Relaxed point defects in YPt2Ge (Pnma)

Each is one defect in a periodic cell, named by the atoms that it adds and removes. Nearby atoms may have rearranged, and its site needn't be the most stable one. Unless it was free, the lattice is the bulk crystal's, which may come from another functional.

One Y vacancy (Ge16Pt32Y15), relaxed in r2SCAN:
63
Lattice="0 0 -11.245 -7.3569 7.0489 -5.6225 14.7138 0 22.49" pbc="T T T"
Pt -2.377 3.155 -11.786
Pt -5.026 6.686 -10.774
Ge -2.786 5.258 -10.479
Pt -1.373 3.908 -8.885
Pt 1.371 0.35 -7.958
Ge -0.81 1.762 -7.814
Y -3.837 5.266 -7.642
Y -0.181 5.295 -6.435
Pt -2.249 3.15 -6.107
Pt -4.973 6.647 -5.129
Y 0.169 1.762 -4.834
Ge -2.772 5.271 -4.846
Y 3.865 1.762 -3.569
Ge 0.885 5.314 -3.595
Pt -1.346 3.869 -3.274
Pt -1.374 6.681 -3.262
Pt 1.403 0.361 -2.404
Pt 1.403 3.164 -2.404
Y -3.857 5.275 -2.017
Ge -0.79 1.762 -1.891
Y -0.173 5.194 -0.786
Ge 2.576 1.762 -0.675
Pt 5.043 0.369 -0.469
Pt 5.043 3.156 -0.469
Pt 2.384 3.926 0.494
Pt 2.314 6.703 0.458
Ge 4.585 5.303 0.776
Y 3.837 1.762 2.009
Ge 0.896 5.272 2.022
Pt -1.366 6.699 2.323
Pt 5.983 3.892 2.361
Pt 8.724 0.361 3.304
Pt 1.371 3.174 3.287
Ge 6.464 1.762 3.6
Y 3.5 5.298 3.605
Y 7.184 5.379 4.836
Ge 2.807 1.762 4.851
Pt 5.061 0.353 5.167
Pt 5.061 3.172 5.167
Pt 2.331 3.887 6.093
Pt 2.298 6.688 6.079
Y 7.557 1.762 6.403
Ge 4.571 5.316 6.389
Y 11.279 1.762 7.637
Ge 8.253 5.301 7.645
Pt 5.991 3.874 7.946
Pt 5.984 6.665 7.983
Pt 8.717 0.362 8.877
Pt 8.717 3.163 8.877
Ge 6.467 1.762 9.217
Y 3.52 5.307 9.226
Ge 10.118 1.762 10.443
Y 7.176 5.279 10.432
Pt 12.337 0.369 10.704
Pt 9.654 3.885 11.702
Y 7.53 1.762 12.058
Y 11.25 1.762 13.226
Ge 8.242 5.259 13.272
Pt 6.01 6.704 13.593
Pt 8.724 3.163 14.549
Ge 10.192 1.762 16.076
Pt 12.465 0.375 16.383
Pt 9.67 3.87 17.325
